Relaxed surfaces of Hf6Al7 (R-3m)

Miller indices refer to the conventional cell with roughly a = 5.3 Å, c = 29.2 Å. A slab's termination, or an adsorbate's site, needn't be the most stable one. Unless it was free, the lattice is the bulk crystal's, which may come from another functional.

A (0001) slab (14 Al and 12 Hf atoms), relaxed in r2SCAN with the first 12 atoms held:
26
Lattice="5.3011 0 0 -2.6505 4.5908 0 0 0 32.7043" pbc="T T F"
Al 1.344 0.776 12.793
Al 3.957 0.776 12.793
Al 2.651 3.039 12.793
Hf 0 3.061 14.488
Al 0 0 14.996
Hf 2.651 1.53 15.505
Al 0 1.552 17.2
Al -1.307 3.815 17.2
Al 1.307 3.815 17.2
Hf 2.651 1.53 18.515
Hf 0 0 19.819
Hf 0 3.061 19.874
Al 1.322 0.763 7.553
Al 3.98 0.763 7.553
Al 2.651 3.065 7.553
Hf 0 3.061 8.681
Hf 2.651 1.53 10.149
Hf 0 0 10.191
Hf 0 3.061 11.461
Hf 2.651 1.53 21.168
Al 0 1.515 22.52
Al -1.338 3.833 22.52
Al 1.338 3.833 22.52
Hf 2.651 1.53 24.093
Al 0 3.061 24.941
Hf 0 0 25.038

A (10-11) slab (21 Al and 18 Hf atoms), relaxed in r2SCAN with the first 13 atoms held:
39
Lattice="5.3011 0 0 -2.6505 9.8196 0 0 0 27.765" pbc="T T F"
Hf 0 9.556 12.035
Al 2.651 7.885 12.32
Hf 0 6.582 12.504
Hf 0 3.953 12.919
Al 2.651 2.65 13.102
Hf 0 0.979 13.388
Hf 2.651 5.479 14.227
Al -1.344 8.238 14.556
Al 1.344 8.238 14.556
Al 2.651 0.715 14.979
Al 1.307 3.013 15.402
Al 3.995 3.013 15.402
Hf 0 5.771 15.73
Al 0 7.389 7.612
Hf 2.65 8.82 7.783
Hf 2.651 6.012 7.962
Al 0 1.844 8.372
Hf 2.65 3.217 8.454
Hf 2.65 0.274 9.045
Hf 0 4.765 9.539
Al -1.293 7.512 10.011
Al 1.293 7.512 10.011
Al 0 0.016 10.483
Al 1.33 2.325 10.838
Al 3.971 2.325 10.838
Hf 2.65 5.053 11.119
Hf 0 0.461 16.523
Al 0 8.625 16.88
Hf 2.65 7.302 17.061
Hf 2.651 4.666 17.488
Al 0 3.357 17.645
Hf 2.651 1.635 18.023
Hf 0 6.173 18.69
Al -1.333 8.951 19.141
Al 1.333 8.951 19.141
Al 0 1.408 19.415
Al 1.346 3.759 19.952
Al 3.956 3.759 19.952
Hf 2.65 6.454 20.035

A (01-12) slab (21 Al and 18 Hf atoms), relaxed in r2SCAN:
39
Lattice="5.3011 0 0 0 10.171 0 0 0 26.6585" pbc="T T F"
Al 1.361 5.543 7.53
Al 3.94 5.543 7.53
Hf 0 2.907 7.642
Hf 2.651 8.325 7.82
Al 0 10.001 7.938
Hf 2.651 0.996 8.558
Al 0 7.429 8.945
Hf 2.651 3.583 9.314
Al 0 4.873 9.762
Hf 2.651 6.494 10.265
Al 1.333 9.292 10.331
Al 3.968 9.292 10.331
Hf 0 1.849 10.356
Hf 2.651 1.428 11.876
Al 1.308 4.159 11.915
Al 3.993 4.159 11.915
Hf 0 6.978 12.046
Al 2.651 8.603 12.509
Hf 0 9.845 12.93
Al 2.651 6.027 13.329
Hf 0 2.209 13.728
Al 2.651 3.451 14.15
Hf 0 5.075 14.613
Al 1.308 7.894 14.744
Al 3.993 7.894 14.744
Hf 2.651 0.455 14.783
Hf 0 0.033 16.302
Al 1.333 2.762 16.327
Al 3.968 2.762 16.327
Hf 2.651 5.559 16.393
Al 0 7.181 16.896
Hf 2.651 8.471 17.344
Al 0 4.625 17.713
Hf 2.651 0.886 18.101
Al 0 2.052 18.72
Hf 2.651 3.728 18.839
Hf 0 9.146 19.017
Al 1.361 6.51 19.128
Al 3.94 6.51 19.128

A (20-25) slab (35 Al and 30 Hf atoms), relaxed in r2SCAN:
65
Lattice="5.3011 0 0 -2.6505 20.8536 0 0 0 24.6999" pbc="T T F"
Hf 0 12.52 7.643
Hf 0 3.317 7.827
Hf 2.651 8.08 7.775
Al 2.651 11.031 7.783
Al 0 6.549 7.898
Al 1.325 0.58 8.02
Al 3.976 0.58 8.02
Al -1.349 16.757 8.193
Al 1.349 16.757 8.193
Al 0 19.147 8.193
Hf 2.651 14.022 8.614
Hf 2.651 5.297 8.66
Hf 0 9.584 8.74
Hf 2.651 2.719 9.546
Hf 2.651 19.231 9.619
Hf 0 14.657 9.853
Al 0 1.45 10.075
Al -1.309 11.924 10.114
Al 1.309 11.924 10.114
Al 1.299 7.27 10.25
Al 4.002 7.27 10.25
Al 2.651 9.614 10.225
Al 0 17.647 10.354
Hf 0 4.483 10.489
Hf 2.651 16.414 10.798
Hf 0 20.746 10.79
Hf 0 9.699 11.819
Hf 2.651 13.943 11.803
Hf 2.651 5.122 11.921
Al 1.346 2.353 12.232
Al 3.955 2.353 12.232
Al 0 0 12.35
Al 0 12.755 12.252
Al 2.651 8.098 12.448
Al -1.304 18.5 12.468
Al 1.304 18.5 12.468
Hf 0 15.731 12.779
Hf 0 6.91 12.897
Hf 2.651 11.155 12.881
Hf 2.651 0.108 13.91
Hf 0 4.439 13.902
Hf 2.651 16.37 14.211
Al 2.651 3.207 14.346
Al 0 11.239 14.475
Al -1.351 13.584 14.45
Al 1.351 13.584 14.45
Al 1.341 8.929 14.586
Al 3.96 8.929 14.586
Al 2.651 19.403 14.624
Hf 2.651 6.197 14.847
Hf 0 1.623 15.081
Hf 0 18.135 15.153
Hf 2.651 11.27 15.959
Hf 0 15.557 16.04
Hf 0 6.831 16.086
Al 2.651 1.706 16.507
Al 1.302 4.097 16.507
Al 4 4.097 16.507
Al -1.325 20.274 16.68
Al 1.325 20.274 16.68
Al 2.651 14.304 16.802
Al 0 9.823 16.917
Hf 0 12.774 16.924
Hf 2.651 17.537 16.873
Hf 2.651 8.334 17.057

A (0 1 -1 11) slab (35 Al and 30 Hf atoms), relaxed in r2SCAN:
65
Lattice="5.3011 0 0 2.6505 19.4277 0 0 0 26.4842" pbc="T T F"
Al 2.651 13.685 7.622
Hf 5.301 17.314 8.429
Hf 2.651 8.449 8.501
Al 5.301 6.803 8.582
Al 3.966 11.524 8.641
Al 6.636 11.524 8.641
Hf 5.301 14.039 8.603
Hf 2.651 19.298 8.629
Al 1.273 2.765 8.679
Al 4.028 2.765 8.679
Hf 2.651 5.43 9.107
Hf 2.651 16.162 9.131
Al 2.651 0.64 9.709
Al 5.301 9.425 9.683
Hf 2.651 13.452 10.599
Hf 5.301 4.597 10.667
Hf 2.651 10.051 10.869
Hf 5.301 15.468 10.938
Al 3.994 18.122 10.938
Al 6.608 18.122 10.938
Al 2.651 3.028 10.968
Al 1.333 7.415 10.95
Al 3.968 7.415 10.95
Hf 5.301 1.418 11.238
Hf 5.301 12.14 11.307
Al 2.651 5.487 12.124
Al 2.651 16.09 12.119
Hf 5.301 9.425 12.826
Hf 2.651 0.64 12.932
Hf 2.651 11.449 13.181
Al 3.959 14.12 13.228
Al 6.643 14.12 13.228
Al 2.651 18.506 13.242
Al 1.308 3.464 13.256
Al 3.993 3.464 13.256
Hf 5.301 6.135 13.303
Hf 5.301 16.944 13.553
Hf 2.651 8.159 13.658
Al 5.301 1.494 14.365
Al 5.301 12.097 14.36
Hf 2.651 5.444 15.177
Hf 2.651 16.166 15.247
Hf 2.651 2.116 15.546
Al 3.983 10.169 15.534
Al 6.619 10.169 15.534
Al 5.301 14.556 15.516
Al 3.994 18.89 15.546
Al 6.608 18.89 15.546
Hf 5.301 7.532 15.615
Hf 2.651 12.987 15.817
Hf 5.301 4.132 15.885
Al 2.651 8.159 16.802
Al 5.301 16.944 16.775
Hf 5.301 1.422 17.354
Hf 5.301 12.154 17.377
Al 1.316 6.06 17.843
Al 3.985 6.06 17.843
Al 3.924 14.819 17.805
Al 6.678 14.819 17.805
Hf 2.651 3.545 17.881
Al 2.651 10.781 17.902
Hf 2.651 17.714 17.855
Hf 5.301 9.135 17.983
Hf 2.651 0.27 18.055
Al 5.301 3.899 18.862

A (11-20) slab (28 Al and 24 Hf atoms), relaxed in r2SCAN:
52
Lattice="9.1817 0 0 3.0606 9.6996 0 0 0 25.5647" pbc="T T F"
Al 8.634 2.064 7.576
Al 3.608 7.635 7.576
Al 6.171 2.197 8.656
Al 6.071 7.503 8.656
Al 4.591 0 8.902
Hf 1.493 0.479 8.937
Hf 1.479 3.506 8.912
Hf 7.69 4.787 8.852
Hf 4.552 4.913 8.852
Hf 10.763 6.194 8.912
Hf 10.75 9.22 8.937
Al 3.816 2.218 10.04
Al 8.426 7.482 10.04
Al 8.368 2.188 10.143
Al 3.874 7.512 10.143
Hf 6.105 3.522 11.369
Hf 9.185 4.825 11.427
Hf 3.058 4.875 11.427
Hf 6.138 6.178 11.369
Al 0 0 11.506
Hf 6.117 0.498 11.461
Al 1.557 2.202 11.486
Al 10.685 7.498 11.486
Hf 6.125 9.202 11.461
Al 3.824 2.222 12.726
Al 8.418 7.478 12.726
Al 8.415 2.222 12.839
Al 3.827 7.478 12.839
Al 4.591 0 14.059
Hf 1.526 0.498 14.104
Al 6.148 2.202 14.079
Hf 4.594 4.825 14.138
Hf 7.648 4.875 14.138
Al 6.094 7.498 14.079
Hf 10.716 9.202 14.104
Hf 1.514 3.522 14.196
Hf 10.728 6.178 14.196
Al 3.777 2.188 15.422
Al 8.465 7.512 15.422
Al 8.407 2.218 15.525
Al 3.835 7.482 15.525
Hf 6.084 0.479 16.628
Hf 6.159 9.22 16.628
Al 0 0 16.663
Hf 6.07 3.506 16.653
Hf 3.099 4.787 16.713
Hf 9.143 4.913 16.713
Hf 6.172 6.194 16.653
Al 1.58 2.197 16.909
Al 10.662 7.503 16.909
Al 4.043 2.064 17.989
Al 8.199 7.635 17.989

A (11-26) slab (35 Al and 30 Hf atoms), relaxed in r2SCAN:
65
Lattice="9.1817 0 0 3.0606 11.0537 0 0 0 26.8419" pbc="T T F"
Al 4.59 8.286 7.618
Hf 9.201 8.889 8.216
Al 2.392 7.205 8.571
Al 6.765 7.299 8.62
Hf 1.565 4.215 8.706
Al 8.376 2.204 8.789
Al 3.964 2.334 8.759
Al 7.54 4.633 8.825
Hf 2.961 10.308 8.794
Hf 6.227 10.33 8.796
Hf 4.554 5.169 9.151
Hf 6.129 0.333 9.394
Al 9.205 6.556 9.83
Al 1.528 1.557 9.93
Hf 4.595 7.78 10.539
Hf 6.106 2.979 10.915
Al 2.303 6.01 10.988
Al 6.875 5.985 11.034
Hf 7.677 8.939 11.022
Al 8.438 0.942 11.143
Al 3.073 3.425 11.11
Hf 10.71 9.001 11.057
Al 3.851 0.887 11.156
Hf 9.203 3.898 11.351
Hf 4.594 10.204 11.621
Al 4.616 5.356 12.203
Al 6.106 0.236 12.329
Hf 9.204 6.506 12.827
Hf 1.537 1.719 13.193
Al 6.872 4.735 13.345
Al 7.651 2.156 13.421
Al 2.292 4.705 13.374
Hf 3.064 7.649 13.405
Hf 6.118 7.717 13.437
Al 11.492 10.63 13.497
Al 6.889 10.661 13.468
Hf 4.584 2.593 13.648
Hf 9.16 8.859 14.014
Al 9.197 4.076 14.513
Al 4.566 10.009 14.639
Hf 4.587 5.161 15.221
Hf 6.1 0.414 15.491
Al 3.048 0.887 15.732
Al 2.271 3.424 15.686
Al 6.865 3.369 15.699
Hf 7.653 6.364 15.785
Hf 10.686 6.426 15.82
Al 11.489 9.38 15.808
Hf 9.197 1.333 15.927
Al 6.879 9.356 15.854
Hf 4.587 7.585 16.303
Al 4.593 2.754 16.912
Al 9.159 8.81 17.012
Hf 9.173 3.979 17.448
Hf 4.628 10.196 17.691
Hf 2.955 5.035 18.046
Hf 6.22 5.057 18.048
Al 10.823 10.733 18.016
Hf 4.556 0.097 18.136
Al 2.157 1.978 18.083
Al 6.927 2.107 18.053
Al 2.417 8.066 18.222
Al 6.789 8.16 18.271
Hf 9.162 6.476 18.626
Al 4.592 7.079 19.224
